Relaxed structures from a DFT study of these cases:
- a 2-atom Sn cluster on Mo(110)
- a single Sn adatom on Mo(110)
- a 3-atom Sn cluster on Mo(110)
- a 4-atom Sn cluster on Mo(110)
- a 5-atom Sn cluster on Mo(110)
- a 6-atom Sn cluster on Mo(110)

They can include metastable forms and reference structures, such as a clean host or a free molecule. Learned potentials proposed many of the starting structures, and made any amorphous part.

A slab (Mo96Sn3), relaxed in PBEsol with the first 48 atoms held:
99
Lattice="10.8412 -7.6659 0 7.2275 10.2212 0 0 0 25.0901" pbc="T T F"
Mo 7.227 -5.111 1.991
Mo 9.938 -5.111 1.991
Mo 3.614 -2.555 1.991
Mo 6.324 -2.555 1.991
Mo 9.034 -2.555 1.991
Mo 11.745 -2.555 1.991
Mo 0 0 1.991
Mo 2.71 0 1.991
Mo 5.42 0 1.991
Mo 8.13 0 1.991
Mo 10.841 0 1.991
Mo 13.552 0 1.991
Mo 1.807 2.555 1.991
Mo 4.517 2.555 1.991
Mo 7.227 2.555 1.991
Mo 9.937 2.555 1.991
Mo 12.649 2.555 1.991
Mo 15.359 2.555 1.991
Mo 3.614 5.111 1.991
Mo 6.324 5.111 1.991
Mo 9.035 5.111 1.991
Mo 11.745 5.111 1.991
Mo 5.42 7.666 1.991
Mo 8.13 7.666 1.991
Mo 9.034 -6.388 4.205
Mo 5.42 -3.833 4.205
Mo 8.13 -3.833 4.205
Mo 10.841 -3.833 4.205
Mo 1.807 -1.277 4.205
Mo 4.517 -1.277 4.205
Mo 7.227 -1.278 4.205
Mo 9.938 -1.278 4.205
Mo 12.649 -1.277 4.205
Mo 0.903 1.277 4.205
Mo 3.614 1.277 4.205
Mo 6.324 1.277 4.205
Mo 9.034 1.277 4.205
Mo 11.745 1.277 4.205
Mo 14.455 1.277 4.205
Mo 2.71 3.833 4.205
Mo 5.42 3.833 4.205
Mo 8.13 3.833 4.205
Mo 10.841 3.833 4.205
Mo 13.552 3.833 4.205
Mo 4.517 6.388 4.205
Mo 7.227 6.388 4.205
Mo 9.938 6.388 4.205
Mo 6.324 8.944 4.205
Mo 9.93 -5.115 6.414
Mo 12.645 -5.105 6.438
Mo 3.615 -2.55 6.419
Mo 6.322 -2.565 6.414
Mo 9.038 -2.55 6.423
Mo 11.736 -2.556 6.432
Mo 0.004 0.003 6.419
Mo 2.714 0.005 6.417
Mo 5.427 -0.001 6.438
Mo 8.133 -0.008 6.433
Mo 10.849 0.011 6.415
Mo 13.56 0.01 6.397
Mo 4.516 2.554 6.431
Mo 7.224 2.556 6.428
Mo 9.944 2.566 6.397
Mo 12.648 2.556 6.425
Mo 15.363 2.552 6.423
Mo 3.616 5.108 6.428
Mo 6.319 5.104 6.414
Mo 9.031 5.11 6.421
Mo 11.74 5.113 6.423
Mo 14.442 5.092 6.394
Mo 5.421 7.663 6.421
Mo 8.131 7.666 6.417
Mo 8.094 -3.885 8.544
Mo 12.674 -1.216 8.54
Mo 3.611 1.274 8.546
Mo 9.083 1.323 8.54
Mo 14.458 1.267 8.528
Mo 5.412 3.822 8.546
Mo 8.119 3.847 8.543
Mo 10.83 3.832 8.528
Mo 13.558 3.842 8.528
Mo 16.278 3.813 8.539
Mo 4.534 6.382 8.543
Mo 7.223 6.381 8.534
Mo 9.931 6.393 8.542
Mo 12.624 6.397 8.539
Mo 6.331 8.939 8.542
Mo 9.031 8.939 8.532
Mo 10.791 -3.881 8.58
Mo 13.544 -3.839 8.605
Mo 4.514 -1.279 8.552
Mo 7.199 -1.341 8.58
Mo 9.978 -1.22 8.636
Mo 0.903 1.274 8.552
Mo 6.321 1.268 8.605
Mo 11.757 1.295 8.551
Sn 11.883 -2.527 10.809
Sn 8.111 0.141 10.809
Sn 8.893 -2.755 10.926

A slab (Mo96Sn4), relaxed in r2SCAN+rVV10 with the first 48 atoms held:
100
Lattice="10.8887 -7.6995 0 7.2591 10.266 0 0 0 25.2" pbc="T T F"
Mo 7.259 -5.133 2
Mo 9.981 -5.133 2
Mo 3.63 -2.566 2
Mo 6.352 -2.566 2
Mo 9.074 -2.566 2
Mo 11.796 -2.566 2
Mo 0 0 2
Mo 2.722 0 2
Mo 5.444 0 2
Mo 8.166 0 2
Mo 10.889 0 2
Mo 13.611 0 2
Mo 1.815 2.566 2
Mo 4.537 2.566 2
Mo 7.259 2.566 2
Mo 9.981 2.566 2
Mo 12.704 2.566 2
Mo 15.426 2.566 2
Mo 3.63 5.133 2
Mo 6.352 5.133 2
Mo 9.074 5.133 2
Mo 11.796 5.133 2
Mo 5.444 7.7 2
Mo 8.166 7.7 2
Mo 9.074 -6.416 4.223
Mo 5.444 -3.85 4.223
Mo 8.166 -3.85 4.223
Mo 10.889 -3.85 4.223
Mo 1.815 -1.283 4.223
Mo 4.537 -1.283 4.223
Mo 7.259 -1.283 4.223
Mo 9.981 -1.283 4.223
Mo 12.704 -1.283 4.223
Mo 0.907 1.283 4.223
Mo 3.63 1.283 4.223
Mo 6.352 1.283 4.223
Mo 9.074 1.283 4.223
Mo 11.796 1.283 4.223
Mo 14.518 1.283 4.223
Mo 2.722 3.85 4.223
Mo 5.444 3.85 4.223
Mo 8.166 3.85 4.223
Mo 10.889 3.85 4.223
Mo 13.611 3.85 4.223
Mo 4.537 6.416 4.223
Mo 7.259 6.416 4.223
Mo 9.981 6.416 4.223
Mo 6.352 8.983 4.223
Mo 7.267 -5.121 6.447
Mo 9.989 -5.124 6.427
Mo 3.637 -2.561 6.446
Mo 6.363 -2.549 6.425
Mo 2.717 -0.005 6.449
Mo 10.878 -0.018 6.425
Mo 13.604 -0.005 6.446
Mo 7.251 2.558 6.427
Mo 9.974 2.555 6.447
Mo 3.634 5.138 6.449
Mo 9.076 -2.565 6.454
Mo 11.8 -2.57 6.453
Mo 0.001 -0.001 6.455
Mo 5.44 0.003 6.453
Mo 8.164 -0.002 6.454
Mo 1.815 2.566 6.452
Mo 4.536 2.567 6.452
Mo 12.702 2.576 6.464
Mo 15.417 2.562 6.466
Mo 6.351 5.134 6.455
Mo 9.083 5.137 6.466
Mo 11.797 5.124 6.464
Mo 5.446 7.703 6.473
Mo 8.165 7.696 6.473
Mo 9.096 -6.356 8.587
Mo 10.887 -3.862 8.569
Mo 5.482 -3.808 8.589
Mo 8.176 -3.839 8.587
Mo 4.529 -1.259 8.578
Mo 7.249 -1.291 8.575
Mo 9.992 -1.275 8.575
Mo 12.712 -1.308 8.578
Mo 11.758 1.242 8.589
Mo 14.463 1.226 8.63
Mo 0.921 1.283 8.584
Mo 3.622 1.284 8.587
Mo 6.353 1.296 8.569
Mo 9.065 1.273 8.587
Mo 2.73 3.849 8.586
Mo 8.144 3.789 8.587
Mo 5.43 3.85 8.583
Mo 4.552 6.411 8.593
Mo 10.037 6.473 8.63
Mo 9.059 8.988 8.593
Mo 17.235 1.277 8.656
Mo 10.855 3.802 8.674
Mo 13.644 3.898 8.674
Mo 7.265 6.422 8.657
Sn 15.548 2.599 10.857
Sn 8.952 5.098 10.856
Sn 12.572 2.36 10.98
Sn 11.928 5.339 10.979

A slab (Mo96Sn4), relaxed in r2SCAN+rVV10 with the first 48 atoms held:
100
Lattice="10.8887 -7.6995 0 7.2591 10.266 0 0 0 25.2" pbc="T T F"
Mo 7.259 -5.133 2
Mo 9.981 -5.133 2
Mo 3.63 -2.566 2
Mo 6.352 -2.566 2
Mo 9.074 -2.566 2
Mo 11.796 -2.566 2
Mo 0 0 2
Mo 2.722 0 2
Mo 5.444 0 2
Mo 8.166 0 2
Mo 10.889 0 2
Mo 13.611 0 2
Mo 1.815 2.566 2
Mo 4.537 2.566 2
Mo 7.259 2.566 2
Mo 9.981 2.566 2
Mo 12.704 2.566 2
Mo 15.426 2.566 2
Mo 3.63 5.133 2
Mo 6.352 5.133 2
Mo 9.074 5.133 2
Mo 11.796 5.133 2
Mo 5.444 7.7 2
Mo 8.166 7.7 2
Mo 9.074 -6.416 4.223
Mo 5.444 -3.85 4.223
Mo 8.166 -3.85 4.223
Mo 10.889 -3.85 4.223
Mo 1.815 -1.283 4.223
Mo 4.537 -1.283 4.223
Mo 7.259 -1.283 4.223
Mo 9.981 -1.283 4.223
Mo 12.704 -1.283 4.223
Mo 0.907 1.283 4.223
Mo 3.63 1.283 4.223
Mo 6.352 1.283 4.223
Mo 9.074 1.283 4.223
Mo 11.796 1.283 4.223
Mo 14.518 1.283 4.223
Mo 2.722 3.85 4.223
Mo 5.444 3.85 4.223
Mo 8.166 3.85 4.223
Mo 10.889 3.85 4.223
Mo 13.611 3.85 4.223
Mo 4.537 6.416 4.223
Mo 7.259 6.416 4.223
Mo 9.981 6.416 4.223
Mo 6.352 8.983 4.223
Mo 9.98 -5.134 6.439
Mo 11.797 -2.565 6.439
Mo 10.897 0.011 6.44
Mo 13.622 0.016 6.423
Mo 15.414 2.55 6.423
Mo 3.637 5.144 6.44
Mo 14.511 5.122 6.44
Mo 7.251 10.255 6.44
Mo 12.7 -5.131 6.475
Mo 3.634 -2.56 6.452
Mo 6.357 -2.566 6.471
Mo 9.078 -2.569 6.475
Mo 2.721 0.006 6.471
Mo 5.444 0 6.466
Mo 8.168 -0.006 6.471
Mo 4.531 2.566 6.471
Mo 7.254 2.56 6.452
Mo 9.977 2.565 6.454
Mo 12.694 2.573 6.455
Mo 6.351 5.128 6.454
Mo 9.074 5.133 6.451
Mo 11.796 5.138 6.454
Mo 5.454 7.693 6.455
Mo 8.171 7.701 6.454
Mo 11.745 -6.453 8.629
Mo 8.148 -3.91 8.629
Mo 13.629 -3.79 8.629
Mo 4.54 -1.279 8.598
Mo 10.032 -1.246 8.629
Mo 12.749 -1.219 8.559
Mo 6.349 1.279 8.598
Mo 9.075 1.285 8.596
Mo 11.777 1.3 8.588
Mo 14.518 1.283 8.553
Mo 8.165 3.847 8.581
Mo 16.287 3.785 8.559
Mo 5.445 3.852 8.596
Mo 10.879 3.856 8.594
Mo 13.589 3.861 8.588
Mo 4.558 6.404 8.588
Mo 7.268 6.41 8.594
Mo 9.983 6.419 8.581
Mo 12.703 6.414 8.596
Mo 6.37 8.966 8.588
Mo 9.072 8.981 8.596
Mo 10.889 -3.85 8.667
Mo 7.259 -1.283 8.661
Mo 3.63 1.283 8.661
Sn 8.945 -2.476 10.949
Sn 1.943 2.476 10.949
Sn 9.788 -5.407 10.98
Sn 11.989 -2.293 10.98

A slab (Mo96Sn4), relaxed in r2SCAN+rVV10 with the first 48 atoms held:
100
Lattice="10.8887 -7.6995 0 7.2591 10.266 0 0 0 25.2" pbc="T T F"
Mo 7.259 -5.133 2
Mo 9.981 -5.133 2
Mo 3.63 -2.566 2
Mo 6.352 -2.566 2
Mo 9.074 -2.566 2
Mo 11.796 -2.566 2
Mo 0 0 2
Mo 2.722 0 2
Mo 5.444 0 2
Mo 8.166 0 2
Mo 10.889 0 2
Mo 13.611 0 2
Mo 1.815 2.566 2
Mo 4.537 2.566 2
Mo 7.259 2.566 2
Mo 9.981 2.566 2
Mo 12.704 2.566 2
Mo 15.426 2.566 2
Mo 3.63 5.133 2
Mo 6.352 5.133 2
Mo 9.074 5.133 2
Mo 11.796 5.133 2
Mo 5.444 7.7 2
Mo 8.166 7.7 2
Mo 9.074 -6.416 4.223
Mo 5.444 -3.85 4.223
Mo 8.166 -3.85 4.223
Mo 10.889 -3.85 4.223
Mo 1.815 -1.283 4.223
Mo 4.537 -1.283 4.223
Mo 7.259 -1.283 4.223
Mo 9.981 -1.283 4.223
Mo 12.704 -1.283 4.223
Mo 0.907 1.283 4.223
Mo 3.63 1.283 4.223
Mo 6.352 1.283 4.223
Mo 9.074 1.283 4.223
Mo 11.796 1.283 4.223
Mo 14.518 1.283 4.223
Mo 2.722 3.85 4.223
Mo 5.444 3.85 4.223
Mo 8.166 3.85 4.223
Mo 10.889 3.85 4.223
Mo 13.611 3.85 4.223
Mo 4.537 6.416 4.223
Mo 7.259 6.416 4.223
Mo 9.981 6.416 4.223
Mo 6.352 8.983 4.223
Mo 9.981 -5.137 6.448
Mo 3.645 -2.553 6.442
Mo 6.368 -2.554 6.424
Mo 11.8 -2.565 6.448
Mo 14.519 -2.561 6.45
Mo 8.16 -0.02 6.424
Mo 7.252 2.548 6.442
Mo 9.977 2.565 6.436
Mo 18.143 2.564 6.45
Mo 11.795 5.138 6.436
Mo 7.262 -5.134 6.457
Mo 9.082 -2.572 6.452
Mo 2.719 0.002 6.452
Mo 5.437 0.005 6.46
Mo 10.89 -0.003 6.457
Mo 13.607 0.007 6.457
Mo 1.815 2.567 6.451
Mo 4.534 2.569 6.452
Mo 12.698 2.57 6.466
Mo 15.418 2.568 6.457
Mo 6.35 5.13 6.459
Mo 9.07 5.135 6.457
Mo 5.449 7.696 6.462
Mo 8.168 7.701 6.459
Mo 7.265 -1.287 8.547
Mo 8.184 -3.869 8.595
Mo 10.893 -3.853 8.583
Mo 5.48 -3.803 8.585
Mo 4.521 -1.278 8.581
Mo 10.005 -1.294 8.595
Mo 12.7 -1.274 8.584
Mo 9.042 1.234 8.584
Mo 0.907 1.284 8.581
Mo 3.621 1.289 8.594
Mo 6.341 1.296 8.581
Mo 11.798 1.281 8.647
Mo 14.492 1.302 8.595
Mo 8.125 3.791 8.631
Mo 10.889 3.849 8.609
Mo 13.613 3.848 8.647
Mo 16.324 3.85 8.584
Mo 2.721 3.85 8.581
Mo 5.428 3.866 8.593
Mo 4.545 6.414 8.594
Mo 10.023 6.475 8.631
Mo 6.356 8.975 8.594
Mo 9.054 8.993 8.593
Mo 7.248 6.425 8.664
Sn 9.852 2.377 10.886
Sn 11.932 5.319 10.886
Sn 8.747 5.364 10.904
Sn 10.349 4.232 13.086

A slab (Mo96Sn4), relaxed in RPBE with the first 48 atoms held:
100
Lattice="10.9981 -7.7769 0 7.3321 10.3691 0 0 0 25.4533" pbc="T T F"
Mo 7.332 -5.185 2.02
Mo 10.081 -5.185 2.02
Mo 3.667 -2.592 2.02
Mo 6.416 -2.592 2.02
Mo 9.165 -2.592 2.02
Mo 11.915 -2.592 2.02
Mo 0 0 2.02
Mo 2.749 0 2.02
Mo 5.499 0 2.02
Mo 8.248 0 2.02
Mo 10.998 0 2.02
Mo 13.748 0 2.02
Mo 1.833 2.592 2.02
Mo 4.583 2.592 2.02
Mo 7.332 2.592 2.02
Mo 10.081 2.592 2.02
Mo 12.832 2.592 2.02
Mo 15.581 2.592 2.02
Mo 3.667 5.185 2.02
Mo 6.416 5.185 2.02
Mo 9.165 5.185 2.02
Mo 11.915 5.185 2.02
Mo 5.499 7.777 2.02
Mo 8.248 7.777 2.02
Mo 9.165 -6.481 4.265
Mo 5.499 -3.889 4.265
Mo 8.248 -3.889 4.265
Mo 10.998 -3.889 4.265
Mo 1.833 -1.296 4.265
Mo 4.583 -1.296 4.265
Mo 7.332 -1.296 4.265
Mo 10.081 -1.296 4.265
Mo 12.832 -1.296 4.265
Mo 0.916 1.296 4.265
Mo 3.667 1.296 4.265
Mo 6.416 1.296 4.265
Mo 9.165 1.296 4.265
Mo 11.915 1.296 4.265
Mo 14.664 1.296 4.265
Mo 2.749 3.889 4.265
Mo 5.499 3.889 4.265
Mo 8.248 3.889 4.265
Mo 10.998 3.889 4.265
Mo 13.748 3.889 4.265
Mo 4.583 6.48 4.265
Mo 7.332 6.48 4.265
Mo 10.081 6.48 4.265
Mo 6.416 9.073 4.265
Mo 7.339 -5.173 6.514
Mo 10.088 -5.176 6.491
Mo 3.674 -2.59 6.512
Mo 6.427 -2.576 6.489
Mo 9.167 -2.592 6.519
Mo 11.919 -2.595 6.519
Mo 0.001 -0.002 6.519
Mo 2.744 -0.006 6.514
Mo 5.494 0.003 6.519
Mo 8.247 0 6.519
Mo 10.987 -0.016 6.489
Mo 13.74 -0.003 6.512
Mo 16.497 0.004 6.539
Mo 1.834 2.591 6.518
Mo 4.582 2.593 6.518
Mo 7.325 2.584 6.491
Mo 10.075 2.581 6.514
Mo 12.83 2.604 6.532
Mo 15.57 2.589 6.531
Mo 3.671 5.191 6.515
Mo 6.415 5.186 6.519
Mo 9.176 5.188 6.531
Mo 11.916 5.173 6.532
Mo 8.249 7.773 6.538
Mo 10.995 -3.903 8.647
Mo 7.322 -1.305 8.649
Mo 10.092 -1.287 8.649
Mo 6.418 1.311 8.647
Mo 9.183 -6.426 8.664
Mo 5.536 -3.852 8.668
Mo 8.257 -3.88 8.668
Mo 4.574 -1.277 8.656
Mo 12.839 -1.316 8.656
Mo 14.613 1.248 8.717
Mo 0.928 1.294 8.663
Mo 3.658 1.295 8.664
Mo 9.156 1.288 8.668
Mo 11.878 1.26 8.668
Mo 8.23 3.833 8.664
Mo 2.758 3.889 8.664
Mo 5.488 3.891 8.663
Mo 4.595 6.478 8.674
Mo 7.336 6.489 8.729
Mo 10.133 6.529 8.717
Mo 6.412 9.065 8.729
Mo 9.152 9.076 8.674
Mo 10.967 3.843 8.766
Mo 13.778 3.933 8.766
Sn 15.735 2.63 11.008
Sn 9.009 5.147 11.008
Sn 12.685 2.356 11.12
Sn 12.061 5.419 11.12

A slab (Mo96Sn4), relaxed in PBEsol with the first 48 atoms held:
100
Lattice="10.8412 -7.6659 0 7.2275 10.2212 0 0 0 25.0901" pbc="T T F"
Mo 7.227 -5.111 1.991
Mo 9.938 -5.111 1.991
Mo 3.614 -2.555 1.991
Mo 6.324 -2.555 1.991
Mo 9.034 -2.555 1.991
Mo 11.745 -2.555 1.991
Mo 0 0 1.991
Mo 2.71 0 1.991
Mo 5.42 0 1.991
Mo 8.13 0 1.991
Mo 10.841 0 1.991
Mo 13.552 0 1.991
Mo 1.807 2.555 1.991
Mo 4.517 2.555 1.991
Mo 7.227 2.555 1.991
Mo 9.937 2.555 1.991
Mo 12.649 2.555 1.991
Mo 15.359 2.555 1.991
Mo 3.614 5.111 1.991
Mo 6.324 5.111 1.991
Mo 9.035 5.111 1.991
Mo 11.745 5.111 1.991
Mo 5.42 7.666 1.991
Mo 8.13 7.666 1.991
Mo 9.034 -6.388 4.205
Mo 5.42 -3.833 4.205
Mo 8.13 -3.833 4.205
Mo 10.841 -3.833 4.205
Mo 1.807 -1.277 4.205
Mo 4.517 -1.277 4.205
Mo 7.227 -1.278 4.205
Mo 9.938 -1.278 4.205
Mo 12.649 -1.277 4.205
Mo 0.903 1.277 4.205
Mo 3.614 1.277 4.205
Mo 6.324 1.277 4.205
Mo 9.034 1.277 4.205
Mo 11.745 1.277 4.205
Mo 14.455 1.277 4.205
Mo 2.71 3.833 4.205
Mo 5.42 3.833 4.205
Mo 8.13 3.833 4.205
Mo 10.841 3.833 4.205
Mo 13.552 3.833 4.205
Mo 4.517 6.388 4.205
Mo 7.227 6.388 4.205
Mo 9.938 6.388 4.205
Mo 6.324 8.944 4.205
Mo 7.234 -5.1 6.417
Mo 9.945 -5.103 6.395
Mo 3.621 -2.552 6.415
Mo 9.036 -2.555 6.423
Mo 11.749 -2.558 6.422
Mo 6.334 -2.54 6.392
Mo 2.705 -0.006 6.418
Mo 5.416 0.003 6.422
Mo 8.13 0 6.423
Mo 10.831 -0.015 6.392
Mo 13.544 -0.003 6.415
Mo 7.22 2.547 6.395
Mo 9.931 2.545 6.417
Mo 1.807 2.553 6.42
Mo 4.517 2.557 6.421
Mo 12.648 2.566 6.433
Mo 15.349 2.551 6.433
Mo 3.619 5.117 6.418
Mo 6.324 5.114 6.424
Mo 9.044 5.115 6.433
Mo 11.745 5.1 6.433
Mo 5.422 7.669 6.443
Mo 8.13 7.663 6.443
Mo 7.228 10.218 6.424
Mo 9.059 -6.329 8.537
Mo 5.462 -3.79 8.544
Mo 8.141 -3.821 8.548
Mo 10.84 -3.846 8.526
Mo 4.508 -1.256 8.536
Mo 7.218 -1.285 8.528
Mo 9.947 -1.27 8.528
Mo 12.658 -1.3 8.536
Mo 11.703 1.235 8.544
Mo 0.917 1.275 8.543
Mo 3.606 1.279 8.541
Mo 6.325 1.291 8.526
Mo 9.024 1.266 8.548
Mo 2.718 3.832 8.541
Mo 5.407 3.836 8.543
Mo 8.107 3.774 8.537
Mo 14.403 1.225 8.585
Mo 10.81 3.787 8.63
Mo 13.583 3.879 8.63
Mo 4.53 6.382 8.554
Mo 7.23 6.395 8.61
Mo 9.99 6.44 8.585
Mo 6.321 8.937 8.61
Mo 9.021 8.95 8.554
Sn 15.493 2.592 10.814
Sn 8.899 5.074 10.815
Sn 12.514 2.343 10.924
Sn 11.878 5.322 10.924

A slab (Mo96Sn4), relaxed in RPBE with the first 48 atoms held:
100
Lattice="10.9981 -7.7769 0 7.3321 10.3691 0 0 0 25.4533" pbc="T T F"
Mo 7.332 -5.185 2.02
Mo 10.081 -5.185 2.02
Mo 3.667 -2.592 2.02
Mo 6.416 -2.592 2.02
Mo 9.165 -2.592 2.02
Mo 11.915 -2.592 2.02
Mo 0 0 2.02
Mo 2.749 0 2.02
Mo 5.499 0 2.02
Mo 8.248 0 2.02
Mo 10.998 0 2.02
Mo 13.748 0 2.02
Mo 1.833 2.592 2.02
Mo 4.583 2.592 2.02
Mo 7.332 2.592 2.02
Mo 10.081 2.592 2.02
Mo 12.832 2.592 2.02
Mo 15.581 2.592 2.02
Mo 3.667 5.185 2.02
Mo 6.416 5.185 2.02
Mo 9.165 5.185 2.02
Mo 11.915 5.185 2.02
Mo 5.499 7.777 2.02
Mo 8.248 7.777 2.02
Mo 9.165 -6.481 4.265
Mo 5.499 -3.889 4.265
Mo 8.248 -3.889 4.265
Mo 10.998 -3.889 4.265
Mo 1.833 -1.296 4.265
Mo 4.583 -1.296 4.265
Mo 7.332 -1.296 4.265
Mo 10.081 -1.296 4.265
Mo 12.832 -1.296 4.265
Mo 0.916 1.296 4.265
Mo 3.667 1.296 4.265
Mo 6.416 1.296 4.265
Mo 9.165 1.296 4.265
Mo 11.915 1.296 4.265
Mo 14.664 1.296 4.265
Mo 2.749 3.889 4.265
Mo 5.499 3.889 4.265
Mo 8.248 3.889 4.265
Mo 10.998 3.889 4.265
Mo 13.748 3.889 4.265
Mo 4.583 6.48 4.265
Mo 7.332 6.48 4.265
Mo 10.081 6.48 4.265
Mo 6.416 9.073 4.265
Mo 7.334 -5.184 6.522
Mo 10.08 -5.189 6.513
Mo 3.683 -2.581 6.507
Mo 6.432 -2.58 6.49
Mo 9.172 -2.598 6.517
Mo 11.918 -2.59 6.513
Mo 14.665 -2.586 6.515
Mo 2.746 0.002 6.517
Mo 5.492 0.005 6.524
Mo 8.242 -0.02 6.49
Mo 10.998 -0.002 6.522
Mo 13.743 0.008 6.522
Mo 1.832 2.593 6.516
Mo 4.58 2.595 6.517
Mo 7.327 2.573 6.506
Mo 10.076 2.592 6.501
Mo 12.824 2.597 6.532
Mo 15.571 2.594 6.522
Mo 18.325 2.589 6.515
Mo 6.416 5.181 6.525
Mo 9.162 5.186 6.523
Mo 11.913 5.189 6.501
Mo 5.505 7.773 6.527
Mo 8.252 7.777 6.525
Mo 7.338 -1.3 8.626
Mo 11.912 -6.479 8.659
Mo 8.263 -3.906 8.671
Mo 11.003 -3.892 8.662
Mo 13.745 -3.887 8.659
Mo 5.529 -3.849 8.668
Mo 4.567 -1.293 8.656
Mo 10.103 -1.304 8.671
Mo 12.827 -1.287 8.663
Mo 3.657 1.303 8.67
Mo 6.407 1.309 8.656
Mo 9.138 1.255 8.668
Mo 11.919 1.296 8.725
Mo 14.638 1.314 8.673
Mo 8.208 3.834 8.713
Mo 5.487 3.901 8.671
Mo 10.996 3.889 8.695
Mo 13.749 3.885 8.725
Mo 16.487 3.89 8.663
Mo 4.591 6.478 8.67
Mo 7.319 6.49 8.744
Mo 10.119 6.537 8.713
Mo 6.421 9.066 8.67
Mo 9.149 9.08 8.671
Sn 9.933 2.391 11.027
Sn 8.806 5.438 11.039
Sn 12.056 5.389 11.025
Sn 10.435 4.29 13.268

A slab (Mo96Sn4), relaxed in PBEsol with the first 48 atoms held:
100
Lattice="10.8412 -7.6659 0 7.2275 10.2212 0 0 0 25.0901" pbc="T T F"
Mo 7.227 -5.111 1.991
Mo 9.938 -5.111 1.991
Mo 3.614 -2.555 1.991
Mo 6.324 -2.555 1.991
Mo 9.034 -2.555 1.991
Mo 11.745 -2.555 1.991
Mo 0 0 1.991
Mo 2.71 0 1.991
Mo 5.42 0 1.991
Mo 8.13 0 1.991
Mo 10.841 0 1.991
Mo 13.552 0 1.991
Mo 1.807 2.555 1.991
Mo 4.517 2.555 1.991
Mo 7.227 2.555 1.991
Mo 9.937 2.555 1.991
Mo 12.649 2.555 1.991
Mo 15.359 2.555 1.991
Mo 3.614 5.111 1.991
Mo 6.324 5.111 1.991
Mo 9.035 5.111 1.991
Mo 11.745 5.111 1.991
Mo 5.42 7.666 1.991
Mo 8.13 7.666 1.991
Mo 9.034 -6.388 4.205
Mo 5.42 -3.833 4.205
Mo 8.13 -3.833 4.205
Mo 10.841 -3.833 4.205
Mo 1.807 -1.277 4.205
Mo 4.517 -1.277 4.205
Mo 7.227 -1.278 4.205
Mo 9.938 -1.278 4.205
Mo 12.649 -1.277 4.205
Mo 0.903 1.277 4.205
Mo 3.614 1.277 4.205
Mo 6.324 1.277 4.205
Mo 9.034 1.277 4.205
Mo 11.745 1.277 4.205
Mo 14.455 1.277 4.205
Mo 2.71 3.833 4.205
Mo 5.42 3.833 4.205
Mo 8.13 3.833 4.205
Mo 10.841 3.833 4.205
Mo 13.552 3.833 4.205
Mo 4.517 6.388 4.205
Mo 7.227 6.388 4.205
Mo 9.938 6.388 4.205
Mo 6.324 8.944 4.205
Mo 7.229 -5.112 6.426
Mo 9.936 -5.114 6.416
Mo 9.041 -2.56 6.421
Mo 11.748 -2.553 6.416
Mo 3.629 -2.544 6.41
Mo 6.34 -2.543 6.393
Mo 14.456 -2.549 6.418
Mo 2.706 0.001 6.421
Mo 5.414 0.005 6.429
Mo 8.125 -0.019 6.393
Mo 10.843 -0.002 6.426
Mo 13.547 0.008 6.425
Mo 7.222 2.537 6.41
Mo 1.806 2.556 6.419
Mo 4.515 2.559 6.421
Mo 9.933 2.555 6.402
Mo 12.643 2.559 6.436
Mo 15.349 2.557 6.425
Mo 18.063 2.552 6.418
Mo 6.324 5.109 6.428
Mo 9.031 5.113 6.426
Mo 11.744 5.116 6.402
Mo 5.425 7.663 6.429
Mo 8.133 7.667 6.428
Mo 11.742 -6.386 8.536
Mo 5.457 -3.791 8.54
Mo 10.846 -3.836 8.538
Mo 13.549 -3.832 8.536
Mo 4.501 -1.272 8.537
Mo 7.233 -1.282 8.506
Mo 12.643 -1.27 8.541
Mo 9.007 1.23 8.54
Mo 3.605 1.284 8.546
Mo 6.313 1.291 8.537
Mo 16.253 3.835 8.541
Mo 4.523 6.386 8.547
Mo 6.328 8.939 8.547
Mo 8.148 -3.849 8.551
Mo 9.959 -1.288 8.55
Mo 11.749 1.274 8.603
Mo 14.431 1.294 8.551
Mo 5.408 3.844 8.551
Mo 8.087 3.778 8.583
Mo 10.84 3.834 8.556
Mo 13.556 3.83 8.603
Mo 7.211 6.4 8.62
Mo 9.975 6.448 8.583
Mo 9.02 8.952 8.551
Sn 9.813 2.376 10.835
Sn 11.872 5.287 10.835
Sn 8.686 5.357 10.853
Sn 10.28 4.231 13.036
